Relaxed structures from a DFT study of WI2 (Cmce)

They can include metastable forms and reference structures, such as a clean host or a free molecule. Learned potentials proposed many of the starting structures, and made any amorphous part.

A crystal (WI2), relaxed in rev-vdW-DF2:
{"group": "Cmce", "cell": {"a": 16.043, "b": 12.682, "c": 12.68}, "sites": [["I", "8d", 0.2066, 0, 0.5], ["I", "8f", 0, 0.153, 0.6529], ["I", "16g", 0.1234, 0.0718, 0.2112], ["I", "16g", 0.1239, 0.211, 0.9283], ["W", "8d", 0.1172, 0, 0], ["W", "8f", 0, 0.0662, 0.8666], ["W", "8f", 0, 0.1336, 0.066]]}
